Relaxed structures: Fddd TiGe2(111) on Fm-3m MgO(100)

3 cells of TiGe2(111) on 8 of MgO(100), with [01-1] along [011]; the film is strained by −0.2% and −3.5% in the plane and +1.6% along its normal. The learned potential PET-MAD placed the film on the substrate, for up to three pairs of terminations. DFT then relaxed up to 6 Å on each side of the interface, with the rest of the substrate held and the rest of the film rigid, and the same atoms of each slab alone.

The interface (36 Ge, 72 Mg, 72 O and 18 Ti atoms), relaxed in r2SCAN+rVV10:
198
Lattice="-5.9181 0 0 -2.9591 -11.8363 0 0 0 44.8" pbc="T T F"
O -7.4 -10.357 7.128
O -4.441 -10.357 7.128
Mg -5.921 -8.878 7.144
Mg -2.962 -8.878 7.144
O -7.4 -7.398 7.128
O -4.441 -7.398 7.128
Mg -5.921 -5.918 7.144
Mg -2.962 -5.918 7.144
O -4.441 -4.439 7.128
O -1.482 -4.439 7.128
Mg -5.921 -2.959 7.144
Mg -2.962 -2.959 7.144
O -4.441 -1.48 7.128
O -1.482 -1.48 7.128
Mg -2.962 0 7.144
Mg -0.003 0 7.144
Mg -7.4 -10.357 9.232
Mg -4.441 -10.357 9.232
Mg -7.4 -7.398 9.232
Mg -4.441 -7.398 9.232
Mg -4.441 -4.439 9.232
Mg -1.482 -4.439 9.232
Mg -4.441 -1.48 9.232
Mg -1.482 -1.48 9.232
O -5.921 -8.878 9.251
O -2.962 -8.878 9.251
O -5.921 -5.919 9.251
O -2.962 -5.919 9.251
O -5.921 -2.96 9.251
O -2.962 -2.96 9.251
O -2.962 -0.001 9.251
O -0.003 -0.001 9.251
O -7.399 -10.357 11.344
O -4.44 -10.357 11.344
Mg -5.92 -8.878 11.327
Mg -2.961 -8.878 11.327
O -7.399 -7.398 11.344
O -4.44 -7.398 11.344
Mg -5.92 -5.919 11.327
Mg -2.961 -5.919 11.327
O -4.44 -4.439 11.344
O -1.481 -4.439 11.344
Mg -5.92 -2.959 11.327
Mg -2.961 -2.959 11.327
O -4.44 -1.48 11.344
O -1.481 -1.48 11.344
Mg -2.961 0 11.327
Mg -0.002 0 11.327
Mg -7.398 -10.357 13.427
Mg -4.439 -10.357 13.427
O -5.918 -8.877 13.427
O -2.959 -8.877 13.427
Mg -7.398 -7.398 13.427
Mg -4.439 -7.398 13.427
O -5.918 -5.918 13.427
O -2.959 -5.918 13.427
Mg -4.439 -4.439 13.427
Mg -1.48 -4.439 13.427
O -5.918 -2.959 13.427
O -2.959 -2.959 13.427
Mg -4.439 -1.48 13.427
Mg -1.48 -1.48 13.427
O -2.959 0 13.427
O 0 0 13.427
O -7.398 -10.357 15.519
O -4.439 -10.357 15.519
Mg -5.918 -8.877 15.519
Mg -2.959 -8.877 15.519
O -7.398 -7.398 15.519
O -4.439 -7.398 15.519
Mg -5.918 -5.918 15.519
Mg -2.959 -5.918 15.519
O -4.439 -4.439 15.519
O -1.48 -4.439 15.519
Mg -5.918 -2.959 15.519
Mg -2.959 -2.959 15.519
O -4.439 -1.48 15.519
O -1.48 -1.48 15.519
Mg -2.959 0 15.519
Mg 0 0 15.519
Mg -7.398 -10.357 17.612
Mg -4.439 -10.357 17.612
O -5.918 -8.877 17.612
O -2.959 -8.877 17.612
Mg -7.398 -7.398 17.612
Mg -4.439 -7.398 17.612
O -5.918 -5.918 17.612
O -2.959 -5.918 17.612
Mg -4.439 -4.439 17.612
Mg -1.48 -4.439 17.612
O -5.918 -2.959 17.612
O -2.959 -2.959 17.612
Mg -4.439 -1.48 17.612
Mg -1.48 -1.48 17.612
O -2.959 0 17.612
O 0 0 17.612
O -7.396 -10.358 19.71
O -4.437 -10.358 19.71
Mg -5.917 -8.877 19.707
Mg -2.958 -8.877 19.709
O -7.396 -7.395 19.712
O -4.437 -7.395 19.712
Mg -5.917 -5.916 19.712
Mg -2.958 -5.916 19.711
O -4.437 -4.438 19.718
O -1.478 -4.438 19.718
Mg -5.917 -2.96 19.714
Mg -2.958 -2.959 19.714
O -4.437 -1.482 19.716
O -1.478 -1.482 19.716
Mg -5.917 -0.002 19.709
Mg -2.958 -0.002 19.711
Mg -7.395 -10.357 21.806
Mg -4.436 -10.358 21.807
O -5.915 -8.875 21.798
O -2.956 -8.875 21.805
Mg -7.395 -7.398 21.81
Mg -4.435 -7.397 21.81
O -5.915 -5.916 21.819
O -2.956 -5.917 21.816
Mg -4.436 -4.437 21.822
Mg -1.477 -4.438 21.823
O -5.916 -2.962 21.826
O -2.957 -2.96 21.824
Mg -4.436 -1.48 21.821
Mg -1.478 -1.479 21.819
O -5.915 -0.002 21.805
O -2.958 -0.003 21.811
Mg -5.917 -11.824 23.915
Mg -2.953 -11.815 23.882
O -7.393 -10.351 23.912
O -4.436 -10.352 23.914
Mg -5.911 -8.891 23.868
Mg -2.957 -8.884 23.901
O -7.391 -7.405 23.933
O -4.434 -7.4 23.922
Mg -5.915 -5.93 23.915
Mg -2.955 -5.938 23.901
Mg -5.917 -2.953 23.929
Mg -2.954 -2.945 23.919
O -4.439 -1.475 23.948
O -1.476 -1.475 23.936
O -4.432 -4.44 23.957
O -1.478 -4.448 23.953
Ge -6.07 -8.271 26.826
Ge -3.064 -4.419 26.764
Ge -5.989 -0.573 26.8
Ge -2.641 -8.249 27.372
Ge -5.587 -4.294 27.355
Ge -2.6 -0.348 27.369
Ti -7.399 -10.547 27.876
Ti -4.423 -6.565 27.902
Ti -1.481 -2.65 27.912
Ti -7.332 -5.911 28.74
Ti -4.378 -9.839 28.755
Ti -4.371 -1.955 28.763
Ge -3.413 -4.3 29.247
Ge -0.464 -0.345 29.249
Ge -6.388 -8.263 29.279
Ge -6.288 -11.451 30.033
Ge -3.332 -7.503 30.043
Ge -6.279 -3.561 30.04
Ge -8.325 -9.87 30.466
Ge -5.363 -5.92 30.463
Ge -2.398 -1.975 30.469
Ge -5.327 -9.088 31.466
Ge -2.37 -5.14 31.452
Ge -5.33 -1.195 31.454
Ti -4.361 -11.435 31.785
Ti -7.317 -7.489 31.779
Ti -4.354 -3.541 31.781
Ti -7.261 -10.621 32.743
Ti -4.302 -6.676 32.743
Ti -1.343 -2.73 32.743
Ge -3.332 -9.029 33.062
Ge -6.291 -5.084 33.062
Ge -3.331 -1.138 33.062
Ge -6.236 -8.21 34.059
Ge -3.276 -4.264 34.059
Ge -0.317 -0.319 34.059
Ge -5.329 -10.61 34.465
Ge -2.37 -6.665 34.465
Ge -5.329 -2.719 34.465
Ge -8.184 -9.829 35.256
Ge -5.225 -5.883 35.256
Ge -2.266 -1.938 35.256
Ti -4.282 -8.254 35.776
Ti -1.323 -4.309 35.776
Ti -4.282 -0.363 35.776
Ti -4.221 -11.485 36.612
Ti -7.18 -7.539 36.612
Ti -4.221 -3.594 36.612
Ge -6.058 -9.837 37.121
Ge -3.099 -5.891 37.121
Ge -6.058 -1.946 37.121
Ge -2.654 -9.691 37.727
Ge -5.613 -5.745 37.727
Ge -2.654 -1.8 37.727

The strained slab of Fddd TiGe2(111) alone (36 Ge and 18 Ti atoms), relaxed in r2SCAN+rVV10:
54
Lattice="-5.9181 0 0 -2.9591 -11.8363 0 0 0 24" pbc="T T F"
Ge -6.003 -8.35 6.52
Ge -3.043 -4.405 6.52
Ge -6.002 -0.459 6.52
Ge -2.597 -8.219 7.119
Ge -5.556 -4.273 7.119
Ge -2.597 -0.328 7.119
Ti -7.381 -10.52 7.646
Ti -4.422 -6.574 7.646
Ti -1.463 -2.629 7.646
Ti -4.364 -9.822 8.5
Ti -7.323 -5.877 8.5
Ti -4.364 -1.931 8.5
Ge -6.372 -8.223 8.982
Ge -3.413 -4.278 8.982
Ge -0.454 -0.333 8.982
Ge -6.279 -11.423 9.792
Ge -3.32 -7.477 9.792
Ge -6.279 -3.532 9.793
Ge -8.313 -9.84 10.209
Ge -5.353 -5.894 10.209
Ge -2.394 -1.949 10.209
Ge -5.322 -9.055 11.197
Ge -2.362 -5.11 11.197
Ge -5.322 -1.165 11.197
Ti -4.35 -11.404 11.525
Ti -7.309 -7.459 11.525
Ti -4.35 -3.513 11.525
Ti -7.253 -10.589 12.484
Ti -4.294 -6.643 12.484
Ti -1.335 -2.698 12.484
Ge -3.324 -8.997 12.804
Ge -6.283 -5.051 12.804
Ge -3.323 -1.106 12.804
Ge -6.228 -8.178 13.8
Ge -3.268 -4.232 13.8
Ge -0.309 -0.287 13.8
Ge -5.321 -10.578 14.207
Ge -2.362 -6.632 14.207
Ge -5.321 -2.687 14.207
Ge -8.176 -9.796 14.998
Ge -5.217 -5.851 14.998
Ge -2.258 -1.906 14.998
Ti -4.274 -8.222 15.518
Ti -1.315 -4.277 15.518
Ti -4.274 -0.331 15.518
Ti -4.213 -11.453 16.354
Ti -7.172 -7.507 16.354
Ti -4.213 -3.562 16.354
Ge -6.05 -9.804 16.863
Ge -3.091 -5.859 16.863
Ge -6.05 -1.913 16.863
Ge -2.646 -9.659 17.469
Ge -5.605 -5.713 17.469
Ge -2.645 -1.768 17.469
